Relaxed structures from a DFT study of ZrCl4 adsorbed on bare monoclinic HfO2(001)

They can include metastable forms and reference structures, such as a clean host or a free molecule. Learned potentials proposed many of the starting structures, and made any amorphous part.

A slab (Cl4Hf32O64Zr), relaxed in r2SCAN+rVV10 with the first 24 atoms held:
101
Lattice="10.179 0 0 0 10.3684 0 0 0 31" pbc="T T F"
O 4.043 3.686 5
O 9.132 3.686 5
O 4.043 8.87 5
O 9.132 8.87 5
O 1.29 1.035 5.263
O 6.38 1.035 5.263
O 1.29 6.219 5.263
O 6.38 6.219 5.263
Hf 2.806 4.949 5.895
Hf 7.896 4.949 5.895
Hf 2.806 10.133 5.895
Hf 7.896 10.133 5.895
Hf 0.106 2.399 6.099
Hf 5.196 2.399 6.099
Hf 0.106 7.583 6.099
Hf 5.196 7.583 6.099
O 1.55 3.67 6.667
O 6.64 3.67 6.667
O 1.55 8.854 6.667
O 6.64 8.854 6.667
O 3.633 1.3 6.998
O 8.723 1.3 6.998
O 3.633 6.484 6.998
O 8.723 6.484 6.998
O 3.93 3.959 7.596
O 9.015 3.967 7.582
O 9.012 9.144 7.591
O 3.926 9.157 7.591
O 0.87 1.598 7.975
O 5.964 1.6 7.978
O 0.875 6.787 7.993
O 5.963 6.778 7.998
Hf 2.474 2.79 8.47
Hf 7.556 2.812 8.472
Hf 2.466 7.998 8.467
Hf 7.544 8.01 8.478
Hf 9.843 0.228 8.809
Hf 4.73 0.257 8.813
Hf 4.75 5.406 8.829
Hf 9.843 5.412 8.813
O 6.304 4.144 9.343
O 1.265 4.194 9.268
O 1.22 9.333 9.305
O 6.3 9.374 9.307
O 3.157 1.263 9.676
O 8.299 1.31 9.716
O 3.18 6.489 9.741
O 8.282 6.493 9.716
O 3.641 3.852 10.219
O 8.701 3.867 10.153
O 3.567 9.025 10.198
O 8.634 9.027 10.201
O 0.493 0.999 10.605
O 5.588 1.095 10.636
O 0.42 6.143 10.696
O 5.519 6.18 10.665
Hf 2.07 4.945 11.092
Hf 7.18 5.007 11.119
Hf 2.056 10.155 11.101
Hf 7.12 10.152 11.104
Hf 9.495 2.425 11.414
Hf 4.266 7.538 11.466
Hf 9.328 7.516 11.491
Hf 4.502 2.51 11.557
O 1.008 3.468 11.858
O 5.79 8.851 11.939
O 0.688 8.855 11.957
O 6.061 3.706 12.157
O 2.998 1.281 12.287
O 7.984 1.305 12.324
O 7.718 6.547 12.299
O 2.723 6.452 12.383
O 8.595 3.866 12.813
O 3.074 9.097 12.897
O 8.174 9.093 12.867
O 3.291 3.947 12.956
O 0.249 1.469 13.219
O 5.378 1.592 13.33
O 5.062 6.723 13.316
O 10.118 6.72 13.342
Hf 1.845 2.593 13.714
Hf 7.099 2.635 13.808
Hf 1.417 8.041 13.783
Hf 6.61 7.966 13.758
Hf 4.12 0.189 13.945
Hf 9.186 0.132 13.954
Hf 3.663 5.64 14.166
Hf 9.389 5.111 14.328
O 0.839 4.074 14.584
O 5.544 9.357 14.657
O 0.351 9.325 14.789
O 2.843 1.316 14.904
O 7.958 1.25 14.942
O 7.607 6.745 15.016
O 2.339 6.76 14.968
O 7.747 4.058 15.172
Cl 4.973 3.778 15.491
Zr 6.983 5.433 16.402
Cl 4.864 6.768 16.407
Cl 9.565 5.713 16.801
Cl 6.857 4.945 18.715

A slab (Cl4Hf32O64Zr), relaxed in r2SCAN+rVV10 with the first 24 atoms held:
101
Lattice="10.179 0 0 0 10.3684 0 0 0 31" pbc="T T F"
O 4.043 3.686 5
O 9.132 3.686 5
O 4.043 8.87 5
O 9.132 8.87 5
O 1.29 1.035 5.263
O 6.38 1.035 5.263
O 1.29 6.219 5.263
O 6.38 6.219 5.263
Hf 2.806 4.949 5.895
Hf 7.896 4.949 5.895
Hf 2.806 10.133 5.895
Hf 7.896 10.133 5.895
Hf 0.106 2.399 6.099
Hf 5.196 2.399 6.099
Hf 0.106 7.583 6.099
Hf 5.196 7.583 6.099
O 1.55 3.67 6.667
O 6.64 3.67 6.667
O 1.55 8.854 6.667
O 6.64 8.854 6.667
O 3.633 1.3 6.998
O 8.723 1.3 6.998
O 3.633 6.484 6.998
O 8.723 6.484 6.998
O 3.936 3.967 7.561
O 9.022 3.97 7.574
O 3.925 9.155 7.597
O 9.013 9.15 7.594
O 0.869 1.596 7.982
O 5.959 1.597 7.994
O 0.87 6.79 8
O 5.959 6.785 8
Hf 2.486 2.791 8.451
Hf 7.573 2.797 8.456
Hf 2.469 7.996 8.478
Hf 7.552 8 8.472
Hf 4.747 0.234 8.831
Hf 9.845 0.229 8.82
Hf 4.737 5.407 8.81
Hf 9.839 5.413 8.82
O 1.252 4.191 9.255
O 6.32 4.169 9.277
O 1.224 9.336 9.305
O 6.312 9.347 9.309
O 3.176 1.267 9.69
O 8.292 1.297 9.714
O 8.257 6.491 9.745
O 3.166 6.466 9.752
O 3.636 3.834 10.107
O 8.704 3.852 10.136
O 3.563 8.982 10.211
O 8.647 9.011 10.207
O 0.495 1.003 10.63
O 5.567 1.002 10.679
O 5.497 6.149 10.696
O 0.405 6.154 10.701
Hf 7.164 4.974 11.048
Hf 2.087 4.939 11.065
Hf 2.074 10.144 11.095
Hf 7.118 10.107 11.117
Hf 9.497 2.423 11.43
Hf 4.45 2.509 11.485
Hf 4.225 7.481 11.542
Hf 9.358 7.54 11.511
O 0.974 3.513 11.858
O 5.772 8.787 11.948
O 6.117 3.581 11.986
O 0.656 8.902 11.96
O 2.965 1.284 12.286
O 7.987 1.261 12.308
O 7.794 6.407 12.408
O 2.585 6.468 12.397
O 3.393 3.917 12.712
O 8.574 3.858 12.816
O 3.043 9.142 12.874
O 8.115 9.069 12.899
O 0.181 1.612 13.306
O 5.286 1.693 13.392
O 4.94 6.723 13.419
O 10.12 6.802 13.395
Hf 7.047 2.62 13.739
Hf 1.886 2.676 13.663
Hf 6.419 8.028 13.812
Hf 1.407 8.139 13.828
Hf 9.139 0.183 13.949
Hf 4.034 0.258 13.962
Hf 8.773 5.484 14.078
Hf 3.268 5.554 14.226
O 1.646 4.406 14.547
O 5.448 9.438 14.703
O 0.325 9.426 14.802
O 7.919 1.307 14.942
O 2.789 1.381 14.914
O 7.16 4.257 14.91
O 7.516 6.806 15.015
O 2.516 7.117 15.062
Cl 4.486 4.316 16.051
Cl 9.475 5.306 16.479
Zr 6.796 5.447 16.538
Cl 5.5 7.324 17.2
Cl 7.029 4.284 18.562

A slab (Cl4Hf32O64Zr), relaxed in r2SCAN+rVV10 with the first 24 atoms held:
101
Lattice="10.179 0 0 0 10.3684 0 0 0 31" pbc="T T F"
O 4.043 3.686 5
O 9.132 3.686 5
O 4.043 8.87 5
O 9.132 8.87 5
O 1.29 1.035 5.263
O 6.38 1.035 5.263
O 1.29 6.219 5.263
O 6.38 6.219 5.263
Hf 2.806 4.949 5.895
Hf 7.896 4.949 5.895
Hf 2.806 10.133 5.895
Hf 7.896 10.133 5.895
Hf 0.106 2.399 6.099
Hf 5.196 2.399 6.099
Hf 0.106 7.583 6.099
Hf 5.196 7.583 6.099
O 1.55 3.67 6.667
O 6.64 3.67 6.667
O 1.55 8.854 6.667
O 6.64 8.854 6.667
O 3.633 1.3 6.998
O 8.723 1.3 6.998
O 3.633 6.484 6.998
O 8.723 6.484 6.998
O 3.936 3.967 7.561
O 9.022 3.97 7.574
O 3.925 9.154 7.597
O 9.013 9.15 7.593
O 0.869 1.596 7.981
O 5.959 1.597 7.994
O 0.87 6.79 8
O 5.959 6.784 8
Hf 2.486 2.791 8.451
Hf 7.573 2.797 8.456
Hf 2.469 7.995 8.478
Hf 7.552 7.999 8.472
Hf 4.747 0.234 8.831
Hf 9.845 0.229 8.82
Hf 4.737 5.406 8.81
Hf 9.839 5.413 8.82
O 1.253 4.191 9.255
O 6.319 4.169 9.277
O 1.223 9.335 9.305
O 6.312 9.347 9.309
O 3.176 1.266 9.689
O 8.292 1.297 9.713
O 8.257 6.491 9.745
O 3.166 6.466 9.752
O 3.636 3.833 10.107
O 8.704 3.852 10.136
O 3.563 8.982 10.211
O 8.647 9.011 10.206
O 0.495 1.003 10.63
O 5.567 1.002 10.679
O 5.497 6.148 10.696
O 0.406 6.154 10.701
Hf 7.163 4.974 11.048
Hf 2.087 4.938 11.065
Hf 2.073 10.144 11.095
Hf 7.118 10.106 11.117
Hf 9.497 2.423 11.429
Hf 4.45 2.509 11.485
Hf 4.224 7.481 11.542
Hf 9.357 7.54 11.511
O 0.974 3.512 11.857
O 5.772 8.787 11.947
O 6.117 3.581 11.986
O 0.655 8.902 11.96
O 2.965 1.284 12.285
O 7.987 1.26 12.307
O 7.794 6.405 12.408
O 2.585 6.468 12.397
O 3.393 3.917 12.712
O 8.575 3.856 12.817
O 3.043 9.141 12.873
O 8.115 9.068 12.898
O 0.181 1.611 13.305
O 5.286 1.692 13.391
O 4.939 6.723 13.419
O 10.119 6.801 13.394
Hf 7.047 2.619 13.739
Hf 1.886 2.676 13.663
Hf 6.419 8.028 13.812
Hf 1.407 8.138 13.828
Hf 9.14 0.182 13.948
Hf 4.034 0.258 13.961
Hf 8.774 5.483 14.078
Hf 3.268 5.554 14.226
O 1.644 4.407 14.544
O 5.448 9.439 14.702
O 0.325 9.425 14.802
O 7.92 1.306 14.941
O 2.789 1.381 14.914
O 7.16 4.255 14.91
O 7.514 6.804 15.016
O 2.515 7.116 15.062
Cl 4.485 4.305 16.047
Cl 9.474 5.306 16.477
Zr 6.791 5.448 16.534
Cl 5.479 7.32 17.183
Cl 7.032 4.298 18.565
